Relaxed crystal structures

SrBiSe2F (P4/nmm), relaxed in r2SCAN+rVV10:
{"group": "P4/nmm", "origin": 2, "cell": {"a": 4.143, "c": 14.498}, "sites": [["Sr", "2c", 0.25, 0.25, 0.0959], ["Bi", "2c", 0.25, 0.25, 0.6334], ["Se", "2c", 0.25, 0.25, 0.396], ["Se", "2c", 0.25, 0.25, 0.8141], ["F", "2a", 0.75, 0.25, 0]]}

SrBiSe2F (Pmn21), relaxed in r2SCAN+rVV10:
{"group": "Pmn2_1", "cell": {"a": 4.143, "b": 14.49, "c": 4.158}, "sites": [["Sr", "2a", 0, 0.0957, 0.25], ["Bi", "2a", 0, 0.6337, 0.2483], ["Se", "2a", 0, 0.3959, 0.2794], ["Se", "2a", 0, 0.8145, 0.2498], ["F", "2a", 0, 0, 0.7494]]}

RbSr2BiO5 (Immm), relaxed in r2SCAN+rVV10:
{"group": "Immm", "cell": {"a": 4.212, "b": 6.287, "c": 11.569}, "sites": [["Rb", "2a", 0, 0, 0], ["Sr", "4j", 0.5, 0, 0.278], ["Bi", "2c", 0.5, 0.5, 0], ["O", "2d", 0.5, 0, 0.5], ["O", "8l", 0, 0.2212, 0.3642]]}

RbSr2BiO5 (P21/c), relaxed in r2SCAN+rVV10:
{"group": "P2_1/n", "cell": {"a": 11.63, "b": 6.304, "c": 9.178, "beta": 69.7}, "sites": [["Rb", "4e", 0.8845, 0.1142, 0.3816], ["Sr", "4e", 0.2434, 0.6265, 0.2067], ["Sr", "4e", 0.0805, 0.4276, 0.7874], ["Bi", "4e", 0.135, 0.0318, 0.027], ["O", "4e", 0.9643, 0.2116, 0.0422], ["O", "4e", 0.1537, 0.3194, 0.1382], ["O", "4e", 0.3115, 0.9211, 1.0121], ["O", "4e", 0.0785, 0.8732, 0.2466], ["O", "4e", 0.214, 0.137, 0.8028]]}
